Relaxed structures from a DFT study of Br on O's site at the I1 stacking fault on (0001) in ZnO (P63mc)

They can include metastable forms and reference structures, such as a clean host or a free molecule. Learned potentials proposed many of the starting structures, and made any amorphous part.

A guest at one site (BrO107Zn108, charge +1), relaxed in r2SCAN:
216
Lattice="9.7068 -5.6042 0 0 11.2085 0 -1.6178 0.934 23.4646" pbc="T T T"
Zn 4.854 -2.801 -0.002
Zn 8.092 -2.806 0.009
Zn 0.001 0.003 0.006
Zn 3.236 0.002 0.006
Zn 1.618 2.801 0.014
Zn 4.851 2.8 0.006
Zn 8.087 2.8 -0.002
Zn 0.004 5.602 0.009
Zn 3.233 5.601 0.006
O 4.853 -2.802 1.971
O 8.092 -2.807 1.985
O -0.001 0.004 1.982
O 3.237 0.004 1.982
O 6.47 0 1.966
O 1.618 2.801 1.991
O 4.849 2.797 1.982
O 8.088 2.801 1.971
O 0.005 5.602 1.985
O 3.23 5.602 1.982
O 6.471 5.603 1.969
O 1.617 8.406 1.969
Zn 4.857 -0.936 2.59
Zn 8.085 -0.933 2.583
Zn 0.002 1.868 2.614
Zn 3.234 1.868 2.613
Zn 6.474 1.864 2.59
Zn 1.618 4.667 2.614
Zn 4.855 4.671 2.584
Zn 8.085 4.668 2.589
Zn 0 7.476 2.59
Zn 3.235 7.475 2.589
Zn 6.467 7.469 2.59
Zn 1.618 10.271 2.584
O 4.861 -0.938 4.567
O 8.082 -0.93 4.56
O 0.004 1.869 4.602
O 3.232 1.869 4.602
O 6.478 1.863 4.567
O 1.618 4.665 4.602
O 4.86 4.673 4.561
O 8.082 4.666 4.566
O 0.001 7.48 4.567
O 3.235 7.48 4.566
O 6.464 7.467 4.567
O 1.618 10.266 4.561
Zn 4.853 -2.803 5.191
Zn 8.072 -2.794 5.167
Zn 3.237 -0.02 5.168
Zn 6.47 0 5.194
Zn 1.618 2.801 5.223
Zn 4.87 2.81 5.168
Zn 8.089 2.802 5.191
Zn -0.016 5.614 5.167
Zn 3.252 5.614 5.167
Zn 6.473 5.604 5.193
Zn 1.618 8.404 5.193
Zn -0.001 11.188 5.167
O 8.058 -2.785 7.149
O 3.236 -0.036 7.149
O 4.884 2.819 7.149
O -0.03 5.622 7.149
O 3.266 5.622 7.149
O 0 11.172 7.149
O 4.853 -2.803 7.171
O 6.467 0.002 7.175
O 8.089 2.802 7.171
O 6.476 5.606 7.174
O 1.618 8.401 7.174
O 1.618 2.802 7.25
Zn -0.07 1.827 7.691
Zn 3.306 1.827 7.692
Zn 1.618 4.751 7.691
Zn 4.861 -0.942 7.793
Zn 8.082 -0.93 7.798
Zn 6.481 1.865 7.793
Zn 4.861 4.674 7.798
Zn 8.082 4.662 7.793
Zn -0.003 7.482 7.793
Zn 3.239 7.482 7.793
Zn 6.461 7.469 7.793
Zn 1.618 10.265 7.798
O -0.054 1.836 9.692
O 3.29 1.836 9.692
O 1.618 4.733 9.692
O 1.618 -0.925 9.785
O 4.862 -0.934 9.775
O 8.098 -0.939 9.784
O 6.475 1.861 9.775
Zn 1.618 2.802 9.793
O 4.845 4.665 9.785
O 8.081 4.67 9.775
O 0.005 7.479 9.774
O 3.232 7.479 9.775
O 6.468 7.465 9.774
Zn 4.854 -2.802 10.38
Zn 8.081 -2.807 10.395
Zn 3.244 -0.005 10.395
Zn 6.476 -0.003 10.403
Zn 4.862 2.797 10.395
Zn 8.089 2.802 10.38
Zn 0 5.614 10.395
Zn 3.236 5.614 10.395
Zn 6.467 5.601 10.403
Zn 1.618 8.411 10.403
Zn -0.008 11.203 10.395
Br 1.618 2.802 12.314
O 4.853 -2.802 12.366
O 8.011 -2.805 12.391
O 3.277 -0.067 12.391
O 6.46 0.006 12.395
O 4.931 2.8 12.391
O 8.089 2.802 12.366
O 6.482 5.61 12.395
O -0.037 5.673 12.391
O 3.273 5.673 12.391
O 1.618 8.394 12.395
O -0.041 11.142 12.391
Zn 8.095 -4.667 13.043
Zn 6.402 -1.846 13.039
Zn 4.847 0.937 13.043
Zn 8.035 0.982 13.039
Zn 6.54 3.758 13.04
Zn 1.618 6.531 13.043
Zn 4.907 6.586 13.039
Zn -0.015 9.269 13.039
Zn 3.251 9.269 13.04
Zn 1.618 0.503 13.184
Zn -0.373 3.951 13.184
Zn 3.609 3.951 13.184
O 8.09 -4.67 15.016
O 6.467 -1.867 15.012
O 4.851 0.935 15.016
O 8.086 0.937 15.012
O 6.475 3.737 15.013
O 1.618 6.536 15.016
O 4.856 6.541 15.012
O -0.001 9.336 15.012
O 3.236 9.336 15.013
O 1.618 0.893 15.074
O -0.036 3.756 15.073
O 3.271 3.756 15.074
Zn 1.617 2.802 15.626
Zn 4.853 -2.802 15.669
Zn 8.056 -2.821 15.699
Zn 3.268 -0.019 15.7
Zn 6.473 -0.001 15.66
Zn 4.886 2.783 15.7
Zn 8.089 2.802 15.669
Zn 0 5.642 15.699
Zn 3.235 5.642 15.699
Zn 6.469 5.603 15.66
Zn 1.617 8.408 15.66
Zn -0.033 11.189 15.699
O 4.853 -2.803 17.632
O 6.471 -0.001 17.626
O 1.617 2.802 17.599
O 8.089 2.801 17.632
O 6.47 5.604 17.627
O 1.617 8.406 17.627
O 8.082 -2.806 17.652
O 3.242 -0.004 17.653
O 4.86 2.798 17.653
O 0 5.611 17.652
O 3.235 5.612 17.653
O -0.007 11.204 17.653
Zn 6.466 -1.863 18.28
Zn 1.617 0.941 18.262
Zn 4.861 0.929 18.288
Zn 8.082 0.935 18.28
Zn 0.005 3.733 18.263
Zn 3.229 3.733 18.262
Zn 6.477 3.741 18.279
Zn 1.617 6.546 18.288
Zn 4.86 6.54 18.28
Zn 8.082 6.534 18.288
Zn 0.001 9.333 18.28
Zn 3.234 9.332 18.279
O 8.087 -4.67 20.25
O 6.47 -1.867 20.244
O 1.616 0.937 20.231
O 8.087 0.933 20.244
O 0.001 3.734 20.232
O 3.231 3.734 20.231
O 6.472 3.737 20.243
O 1.616 6.538 20.25
O 4.854 6.538 20.245
O 0 9.338 20.245
O 3.234 9.337 20.243
O 4.856 0.932 20.251
Zn 4.854 -2.802 20.875
Zn 8.092 -2.799 20.873
Zn 0.003 0.001 20.871
Zn 3.23 0 20.867
Zn 6.473 -0.002 20.883
Zn 1.616 2.802 20.873
Zn 4.85 2.805 20.867
Zn 8.088 2.8 20.875
Zn -0.002 5.599 20.873
Zn 3.235 5.6 20.871
Zn 6.471 5.604 20.879
Zn 1.617 8.405 20.879
O 4.855 -2.801 22.844
O 8.092 -2.801 22.844
O 0.001 0.002 22.843
O 3.231 0.001 22.838
O 1.615 2.803 22.843
O 4.85 2.804 22.838
O 8.088 2.798 22.844
O -0.001 5.6 22.844
O 3.233 5.601 22.843
O 6.473 5.604 22.847
O 1.618 8.403 22.847
O 6.473 -0.002 22.851
Zn 4.851 0.935 23.458
Zn 4.852 6.538 23.461
Zn -0.001 9.341 23.461

A guest at one site (BrO107Zn108, charge +1), relaxed in r2SCAN:
216
Lattice="9.7068 -5.6042 0 0 11.2085 0 -1.6178 0.934 23.4646" pbc="T T T"
Zn 3.236 0.002 0.004
Zn 1.619 2.801 0.005
Zn 4.852 2.801 0.004
O 8.082 -2.797 1.962
O 3.236 0.003 1.991
O 6.477 -0.004 1.954
O 1.62 2.8 1.992
O 4.851 2.8 1.991
O 8.095 2.807 1.961
O -0.008 5.607 1.962
O 3.235 5.612 1.955
O 6.479 5.607 1.962
O 1.619 8.398 1.962
O 4.852 8.398 1.961
O -0.007 11.205 1.955
Zn 6.471 -3.736 2.585
Zn 4.868 -0.944 2.562
Zn 8.089 -0.934 2.588
Zn -0.017 1.86 2.562
Zn 3.235 1.868 2.61
Zn 6.487 1.86 2.562
Zn 1.616 4.688 2.562
Zn 4.854 4.688 2.561
Zn 8.088 4.67 2.589
Zn 0 7.472 2.585
Zn 3.235 7.473 2.589
Zn 1.603 10.264 2.561
O 4.882 -0.952 4.544
O -0.03 1.852 4.544
O 6.5 1.852 4.544
O 1.616 4.703 4.544
O 4.854 4.703 4.543
O 1.589 10.257 4.543
O 6.471 -3.736 4.565
O 8.09 -0.935 4.57
O 3.235 1.868 4.631
O 8.087 4.669 4.571
O 0 7.472 4.565
O 3.235 7.474 4.571
Zn 3.235 -0.074 5.086
Zn 1.553 2.839 5.086
Zn 4.917 2.839 5.086
Zn 8.079 -2.8 5.185
Zn 6.475 -0.002 5.193
Zn 8.098 2.804 5.186
Zn -0.007 5.611 5.185
Zn 3.235 5.608 5.193
Zn 6.478 5.611 5.186
Zn 1.615 8.397 5.185
Zn 4.856 8.397 5.186
Zn -0.004 11.206 5.193
O 3.235 -0.058 7.085
O 1.567 2.831 7.085
O 4.903 2.831 7.085
O 8.083 -2.794 7.168
O 0.017 0.01 7.181
O 6.453 0.01 7.182
Zn 3.235 1.868 7.22
O 8.093 2.811 7.168
O -0.011 5.604 7.168
O 3.235 5.584 7.181
O 6.481 5.604 7.168
O 1.622 8.397 7.168
O 4.848 8.397 7.168
Zn 6.471 -3.737 7.774
Zn 4.846 -0.947 7.789
Zn 8.078 -0.928 7.788
Zn -0.008 1.88 7.788
Zn 6.478 1.88 7.789
Zn 1.603 4.67 7.788
Zn 4.867 4.67 7.789
Zn 8.099 4.676 7.788
Zn -0.001 7.472 7.774
Zn 3.235 7.459 7.788
Zn 1.624 10.262 7.789
Br 3.235 1.868 9.739
O 6.47 -3.737 9.755
O 4.883 -1.007 9.78
O 8.069 -0.923 9.773
O -0.078 1.878 9.78
O 6.548 1.878 9.78
O 1.57 4.732 9.78
O 4.9 4.731 9.78
O 8.108 4.681 9.773
O 3.235 7.449 9.773
O -0.001 7.472 9.755
O 1.587 10.202 9.78
Zn 8.017 -2.771 10.425
Zn 0.014 0.008 10.413
Zn 6.456 0.008 10.413
Zn 8.16 2.834 10.425
Zn -0.064 5.65 10.425
Zn 3.235 5.587 10.413
Zn 6.534 5.65 10.425
Zn 1.609 8.328 10.425
Zn 4.861 8.328 10.425
Zn 3.235 -0.435 10.593
Zn 1.241 3.019 10.592
Zn 5.229 3.019 10.593
O 8.076 -2.79 12.403
O 0.011 0.006 12.392
O 6.459 0.006 12.392
O 8.1 2.814 12.404
O -0.018 5.608 12.403
O 3.235 5.59 12.392
O 6.487 5.608 12.403
O 1.622 8.389 12.403
O 4.848 8.389 12.404
O 3.235 -0.05 12.484
O 1.574 2.826 12.483
O 4.896 2.826 12.484
Zn 8.104 -4.658 13.047
Zn 6.452 -1.862 13.047
Zn 8.073 0.946 13.047
Zn 1.614 6.518 13.047
Zn 4.856 6.518 13.047
Zn 0.019 9.347 13.047
Zn 1.613 0.931 13.066
Zn 4.857 0.931 13.066
Zn 3.235 3.74 13.066
Zn -0.062 3.771 13.12
Zn 6.532 3.771 13.121
Zn 3.235 9.269 13.121
O 8.092 -4.667 15.014
O 6.466 -1.867 15.015
O 1.618 0.935 15.028
O 4.851 0.934 15.029
O 8.084 0.937 15.015
O 3.234 3.734 15.028
O 1.616 6.532 15.014
O 4.854 6.532 15.015
O 0.005 9.342 15.015
O -0.014 3.743 15.063
O 6.483 3.743 15.064
O 3.235 9.325 15.064
Zn 8.073 -2.806 15.674
Zn -0.001 0 15.663
Zn 3.234 -0.001 15.667
Zn 6.471 -0.001 15.664
Zn 1.616 2.802 15.667
Zn 4.853 2.802 15.667
Zn 8.104 2.798 15.673
Zn -0.005 5.619 15.674
Zn 3.234 5.604 15.663
Zn 6.476 5.62 15.675
Zn 1.606 8.393 15.675
Zn 4.864 8.394 15.673
O 8.086 -2.803 17.638
O -0.001 0.001 17.63
O 3.234 0.001 17.634
O 6.471 0 17.63
O 1.617 2.802 17.634
O 4.852 2.802 17.634
O 8.093 2.801 17.637
O -0.001 5.607 17.638
O 3.234 5.604 17.63
O 6.473 5.609 17.639
O 1.614 8.402 17.639
O 4.856 8.403 17.637
Zn 8.093 -4.67 18.272
Zn 3.235 -1.868 18.259
Zn 6.47 -1.866 18.269
Zn 1.617 0.935 18.266
Zn 4.852 0.935 18.265
Zn 8.087 0.933 18.269
Zn -0.001 3.736 18.264
Zn 3.234 3.736 18.266
Zn 6.471 3.736 18.259
Zn 1.619 6.534 18.272
Zn 4.85 6.535 18.269
Zn 0.001 9.344 18.269
O 8.092 -4.669 20.241
O 3.236 -1.866 20.231
O 6.472 -1.869 20.237
O 1.617 0.936 20.237
O 4.851 0.935 20.236
O 8.09 0.933 20.237
O 0.001 3.735 20.236
O 3.233 3.735 20.237
O 6.469 3.735 20.231
O 1.618 6.535 20.241
O 4.85 6.537 20.237
O 0 9.344 20.237
Zn 4.852 -2.802 20.856
Zn 8.091 -2.8 20.865
Zn 0.003 0.002 20.867
Zn 3.233 0 20.861
Zn 6.47 0.001 20.855
Zn 1.617 2.802 20.869
Zn 4.852 2.804 20.861
Zn 8.088 2.803 20.856
Zn -0.001 5.601 20.865
Zn 3.236 5.6 20.867
Zn 6.471 5.603 20.853
Zn 1.619 8.407 20.853
O 4.853 -2.802 22.829
O 8.092 -2.798 22.841
O 0.005 0.001 22.842
O 3.231 0.001 22.838
O 6.471 0 22.828
O 1.618 2.802 22.846
O 4.851 2.806 22.838
O 8.089 2.802 22.829
O -0.002 5.6 22.841
O 3.237 5.6 22.842
O 6.471 5.604 22.826
O 1.618 8.407 22.826
Zn 6.468 -1.865 23.449
Zn 4.855 0.933 23.442
Zn 8.085 0.936 23.449
Zn 6.474 3.739 23.449
Zn 1.617 6.542 23.443
Zn 4.858 6.54 23.449
Zn 8.086 6.537 23.443
Zn 0.001 9.336 23.449
Zn 3.235 9.337 23.449

A guest at one site (BrO107Zn108, charge +1), relaxed in r2SCAN:
216
Lattice="9.7068 -5.6042 0 0 11.2085 0 -1.6178 0.934 23.4646" pbc="T T T"
Zn 4.856 -2.8 0.01
Zn 8.089 -2.802 0.023
Zn 3.236 0 0.014
Zn 6.47 -0.004 0.01
Zn 1.622 2.802 0.015
Zn 4.85 2.802 0.011
Zn 8.091 2.803 0.023
Zn 0.001 5.603 0.018
Zn 3.236 5.602 0.023
Zn 6.472 5.603 0.018
Zn 1.616 8.409 0.011
Zn 0.002 11.205 0.015
O 4.855 -2.801 1.98
O 8.09 -2.803 1.989
O 0.001 -0.001 1.985
O 3.236 0 1.984
O 6.471 -0.002 1.98
O 1.619 2.802 1.985
O 4.851 2.801 1.98
O 8.09 2.803 1.989
O 0.001 5.604 1.986
O 3.235 5.603 1.989
O 6.472 5.603 1.986
O 1.618 8.408 1.98
Zn 6.47 -3.737 2.608
Zn 1.619 -0.935 2.611
Zn 4.854 -0.935 2.61
Zn 8.089 -0.933 2.608
Zn 0.002 1.867 2.611
Zn 3.236 1.867 2.611
Zn 6.469 1.866 2.604
Zn 1.618 4.669 2.614
Zn 4.854 4.668 2.608
Zn 8.09 4.671 2.614
Zn 0.002 7.473 2.608
Zn 3.236 7.475 2.604
O 6.472 -3.737 4.58
O 1.619 -0.935 4.586
O 4.856 -0.935 4.585
O 8.09 -0.935 4.58
O 0.001 1.868 4.587
O 3.237 1.868 4.586
O 6.47 1.867 4.577
O 1.618 4.672 4.588
O 4.853 4.669 4.58
O 8.088 4.669 4.588
O 0.001 7.473 4.58
O 3.236 7.474 4.577
Zn 8.087 -2.801 5.2
Zn 3.238 -0.001 5.2
Zn 6.476 0.002 5.199
Zn 1.619 2.804 5.201
Zn 4.857 2.803 5.201
Zn 8.088 2.797 5.198
Zn -0.003 5.607 5.2
Zn 3.24 5.608 5.198
Zn 6.467 5.606 5.2
Zn 1.619 8.403 5.201
Zn 4.854 8.402 5.199
Zn -0.001 11.207 5.201
O 8.084 -2.799 7.179
O 3.242 -0.003 7.182
O 6.482 0.003 7.175
O 1.618 2.808 7.183
O 4.86 2.805 7.179
O 8.086 2.791 7.175
O -0.007 5.612 7.176
O 3.244 5.612 7.175
O 6.461 5.607 7.176
O 1.619 8.4 7.179
O 4.857 8.396 7.175
O -0.005 11.205 7.183
Zn 4.871 -0.944 7.766
Zn 8.093 -0.934 7.804
Zn -0.006 1.871 7.776
Zn 3.242 1.871 7.777
Zn 6.47 1.865 7.804
Zn 1.619 4.69 7.765
Zn 4.85 4.67 7.804
Zn 8.072 4.66 7.765
Zn -0.001 7.475 7.803
Zn 3.238 7.475 7.804
Zn 6.474 7.469 7.803
Zn 1.619 10.267 7.777
O 4.893 -0.957 9.746
O 8.05 4.647 9.745
O 1.618 4.716 9.745
O 1.618 -0.932 9.764
O 8.104 -0.94 9.787
O 0.002 1.867 9.764
O 3.235 1.867 9.764
O 6.459 1.859 9.787
O 4.84 4.664 9.787
O -0.001 7.488 9.787
O 3.238 7.488 9.787
O 6.484 7.463 9.787
Zn 3.281 -0.026 10.294
Zn 1.618 2.854 10.294
Zn -0.044 11.182 10.293
Zn 4.868 -2.809 10.399
Zn 8.096 -2.806 10.408
Zn 6.485 -0.009 10.399
Zn 4.847 2.798 10.408
Zn 8.075 2.796 10.399
Zn 0.002 5.62 10.398
Zn 3.235 5.62 10.399
Zn 6.459 5.595 10.398
Zn 1.618 8.414 10.408
O 3.278 -0.024 12.3
O 1.618 2.851 12.3
O -0.042 11.184 12.3
O 4.867 -2.8 12.388
O 8.107 -2.813 12.403
O 6.476 -0.013 12.388
O 4.836 2.791 12.403
O 8.076 2.805 12.388
O 0.009 5.614 12.387
O 3.227 5.614 12.388
O 6.467 5.591 12.387
O 1.618 8.427 12.403
Zn 1.618 0.934 12.49
Zn 3.251 -1.868 13.004
Zn 6.486 -1.877 13.015
Zn 4.861 0.921 13.004
Zn 8.089 0.934 12.987
Zn 0.008 3.749 13.004
Zn 3.229 3.749 13.004
Zn 6.457 3.728 13.015
Zn 4.854 6.538 12.987
Zn 8.082 6.525 13.004
Zn 1.618 6.555 13.015
Zn -0.014 9.34 13.004
O 6.49 -1.88 15.002
Br 1.618 0.933 14.971
O 4.93 0.926 14.996
O 8.089 0.933 14.969
O 6.453 3.725 15.002
O -0.031 3.805 14.996
O 3.267 3.805 14.996
O 4.854 6.538 14.969
O 8.013 6.53 14.996
O 1.618 6.559 15.002
O -0.045 9.278 14.996
O 3.281 9.278 14.996
Zn 8.106 -2.812 15.64
Zn 6.543 -0.027 15.642
Zn 4.837 2.792 15.64
Zn 8.031 2.752 15.642
Zn 6.4 5.578 15.642
Zn -0.013 5.679 15.642
Zn 3.249 5.679 15.642
Zn 1.618 8.425 15.64
Zn 4.912 8.356 15.642
Zn 3.621 -0.223 15.811
Zn 1.618 3.246 15.811
Zn -0.385 10.986 15.811
O 8.094 -2.805 17.615
O 6.475 -0.002 17.615
O 4.85 2.799 17.616
O 8.087 2.799 17.615
O 0 5.607 17.615
O 3.237 5.607 17.615
O 6.468 5.602 17.615
O 1.618 8.41 17.616
O 4.857 8.403 17.615
O 3.273 -0.022 17.694
O 1.618 2.844 17.694
O -0.036 11.187 17.694
Zn 1.618 0.933 18.244
Zn 8.053 -4.649 18.309
Zn 6.472 -1.869 18.262
Zn 8.09 0.933 18.272
Zn 4.891 0.955 18.309
Zn 6.471 3.735 18.261
Zn -0.037 3.756 18.309
Zn 3.273 3.756 18.309
Zn 1.618 6.538 18.261
Zn 4.854 6.537 18.272
Zn 0.001 9.297 18.309
Zn 3.236 9.297 18.309
O 6.472 -1.869 20.228
O 1.618 0.934 20.214
O 8.09 0.933 20.234
O 6.471 3.736 20.228
O 1.618 6.538 20.228
O 4.854 6.538 20.234
O 8.081 -4.666 20.261
O 4.862 0.938 20.261
O -0.008 3.74 20.261
O 3.244 3.74 20.261
O 0 9.331 20.261
O 3.236 9.33 20.261
Zn 4.863 -2.806 20.885
Zn 8.082 -2.798 20.897
Zn 0.004 0.002 20.871
Zn 3.232 0.002 20.87
Zn 6.479 -0.007 20.885
Zn 1.618 2.797 20.871
Zn 4.862 2.806 20.895
Zn 8.08 2.798 20.885
Zn 0.002 5.613 20.885
Zn 3.234 5.613 20.885
Zn 6.465 5.597 20.885
Zn 1.618 8.396 20.895
O 4.857 -2.803 22.848
O 0.002 0.001 22.839
O 3.234 0.001 22.838
O 6.474 -0.003 22.848
O 1.617 2.8 22.839
O 8.087 2.801 22.848
O 0.001 5.606 22.849
O 3.235 5.607 22.848
O 6.47 5.602 22.849
O 8.088 -2.802 22.858
O 4.856 2.803 22.856
O 1.618 8.403 22.856

A guest at one site (BrO107Zn108, charge +1), relaxed in r2SCAN:
216
Lattice="9.7068 -5.6042 0 0 11.2085 0 -1.6178 0.934 23.4646" pbc="T T T"
Zn 1.618 2.802 0.004
O 8.058 -2.785 1.936
O 3.237 -0.035 1.936
O 4.885 2.819 1.936
O -0.03 5.623 1.936
O 3.266 5.623 1.936
O -0.001 11.173 1.936
O 4.853 -2.802 1.96
O 6.469 0.001 1.963
O 1.618 2.802 2.027
O 8.089 2.802 1.96
O 6.474 5.606 1.963
O 1.618 8.404 1.963
Zn -0.068 1.829 2.475
Zn 3.303 1.829 2.475
Zn 1.618 4.748 2.475
Zn 4.861 -0.941 2.581
Zn 8.084 -0.931 2.586
Zn 6.481 1.865 2.581
Zn 4.859 4.673 2.586
Zn 8.082 4.663 2.581
Zn -0.002 7.482 2.581
Zn 3.238 7.482 2.581
Zn 6.462 7.469 2.581
Zn 1.618 10.268 2.586
O -0.052 1.838 4.473
O 3.288 1.838 4.474
O 1.618 4.73 4.473
O 1.618 -0.916 4.574
O 4.864 -0.933 4.563
O 8.104 -0.943 4.574
O 6.476 1.858 4.563
Zn 1.618 2.802 4.59
O 4.838 4.661 4.574
O 8.078 4.671 4.563
O 0.006 7.481 4.563
O 3.23 7.481 4.563
O 6.467 7.463 4.563
Zn 4.854 -2.802 5.165
Zn 8.083 -2.813 5.181
Zn 3.248 0 5.181
Zn 6.482 -0.006 5.188
Zn 4.86 2.792 5.181
Zn 8.089 2.802 5.165
Zn 0.006 5.615 5.181
Zn 3.23 5.615 5.181
Zn 6.461 5.598 5.188
Zn 1.618 8.419 5.188
Zn -0.012 11.209 5.181
O 4.853 -2.802 7.146
Br 1.618 2.802 7.106
O 8.089 2.802 7.146
O 8.013 -2.808 7.172
O 3.279 -0.062 7.172
O 6.489 -0.01 7.175
O 4.929 2.796 7.172
O 6.454 5.594 7.175
O -0.032 5.673 7.172
O 3.268 5.673 7.172
O 1.618 8.427 7.175
O -0.043 11.146 7.172
Zn 4.911 -0.982 7.817
Zn 1.618 -0.917 7.816
Zn 8.103 -0.942 7.815
Zn 6.541 1.843 7.817
Zn 8.032 4.623 7.817
Zn 4.839 4.662 7.816
Zn 6.401 7.447 7.817
Zn -0.013 7.546 7.817
Zn 3.248 7.546 7.817
Zn -0.372 1.653 7.978
Zn 3.608 1.653 7.978
Zn 1.618 5.1 7.977
O 1.618 -0.929 9.792
O 4.856 -0.937 9.791
O 8.093 -0.936 9.791
O 6.475 1.867 9.791
O 4.85 4.668 9.792
O 8.086 4.667 9.791
O -0.001 7.476 9.791
O 3.237 7.476 9.791
O 6.468 7.471 9.791
O -0.034 1.848 9.863
O 3.27 1.848 9.863
O 1.618 4.71 9.863
Zn 4.854 -2.802 10.448
Zn 6.471 0 10.437
Zn 1.618 2.802 10.419
Zn 8.089 2.802 10.448
Zn 6.471 5.605 10.437
Zn 1.618 8.406 10.437
Zn 8.054 -2.782 10.482
Zn 3.236 -0.04 10.483
Zn 4.888 2.822 10.483
Zn -0.034 5.625 10.482
Zn 3.27 5.625 10.482
Zn 0 11.169 10.482
O 4.854 -2.802 12.416
O 8.082 -2.797 12.439
O 3.235 -0.009 12.44
O 6.468 0.002 12.408
O 1.617 2.802 12.395
O 4.861 2.807 12.44
O 8.089 2.802 12.416
O -0.008 5.608 12.439
O 3.244 5.608 12.44
O 6.475 5.607 12.409
O 1.618 8.402 12.409
O 0.001 11.199 12.44
Zn 8.089 -4.67 13.062
Zn 6.462 -1.859 13.067
Zn 1.618 0.941 13.059
Zn 4.854 0.933 13.063
Zn 8.077 0.937 13.067
Zn 0.006 3.733 13.06
Zn 3.229 3.733 13.059
Zn 6.481 3.745 13.066
Zn 1.617 6.538 13.062
Zn 4.866 6.542 13.068
Zn 0.003 9.328 13.068
Zn 3.232 9.327 13.066
O 8.09 -4.669 15.028
O 6.47 -1.866 15.031
O 1.617 0.938 15.025
O 4.854 0.933 15.029
O 8.086 0.933 15.031
O 0.002 3.735 15.026
O 3.232 3.735 15.025
O 6.474 3.739 15.03
O 1.617 6.537 15.028
O 4.856 6.538 15.032
O 0.001 9.338 15.032
O 3.234 9.336 15.03
Zn 4.854 -2.802 15.663
Zn 8.09 -2.8 15.66
Zn 0.001 0.001 15.658
Zn 3.233 0 15.654
Zn 6.47 0 15.668
Zn 1.617 2.803 15.666
Zn 4.852 2.804 15.654
Zn 8.089 2.801 15.663
Zn -0.001 5.602 15.66
Zn 3.235 5.602 15.658
Zn 6.475 5.606 15.664
Zn 1.618 8.402 15.664
O 4.856 -2.8 17.631
O 8.091 -2.801 17.631
O 0 0.002 17.629
O 3.233 0.001 17.625
O 6.473 -0.001 17.636
O 1.616 2.803 17.635
O 4.851 2.804 17.625
O 8.089 2.799 17.631
O 0 5.601 17.631
O 3.234 5.603 17.629
O 6.474 5.605 17.632
O 1.618 8.403 17.632
Zn 3.236 -1.867 18.25
Zn 4.851 0.935 18.246
Zn 6.47 3.735 18.25
Zn 4.853 6.538 18.248
Zn 0 9.341 18.248
Zn 8.09 -4.667 18.258
Zn 6.474 -1.87 18.26
Zn 1.618 0.935 18.257
Zn 8.092 0.933 18.26
Zn -0.001 3.736 18.265
Zn 3.235 3.735 18.258
Zn 1.616 6.535 18.258
O 8.088 -4.666 20.234
O 3.236 -1.868 20.223
O 6.474 -1.872 20.235
O 1.62 0.938 20.233
O 4.852 0.934 20.219
O 8.094 0.933 20.235
O 0 3.736 20.242
O 3.233 3.732 20.233
O 6.471 3.736 20.223
O 1.613 6.537 20.234
O 4.854 6.538 20.22
O 0 9.34 20.22
Zn 3.24 -0.002 20.842
Zn 6.468 0.002 20.835
Zn 4.857 2.799 20.842
Zn 8.09 2.807 20.842
Zn 3.238 5.605 20.836
Zn 6.467 5.602 20.841
Zn 1.617 8.41 20.841
Zn 4.85 8.403 20.842
Zn 0 11.205 20.836
Zn 8.09 -2.802 20.864
Zn 1.617 2.802 20.862
Zn 0 5.602 20.864
O 3.244 -0.004 22.819
O 6.464 0.004 22.812
O 4.861 2.797 22.819
O 8.09 2.811 22.819
O 3.243 5.608 22.813
O 6.463 5.6 22.819
O 1.617 8.415 22.819
O 4.846 8.401 22.819
O 0 11.201 22.813
O 8.092 -2.801 22.852
O 1.615 2.803 22.85
O 0 5.601 22.852
Zn 3.236 -1.868 23.444
Zn 6.454 -1.859 23.418
Zn 1.619 0.915 23.419
Zn 4.853 0.935 23.447
Zn 8.073 0.945 23.418
Zn 3.253 3.744 23.419
Zn 6.471 3.736 23.444
Zn 1.634 6.549 23.419
Zn 4.855 6.539 23.446
Zn 8.088 6.519 23.419
Zn 0 9.339 23.446
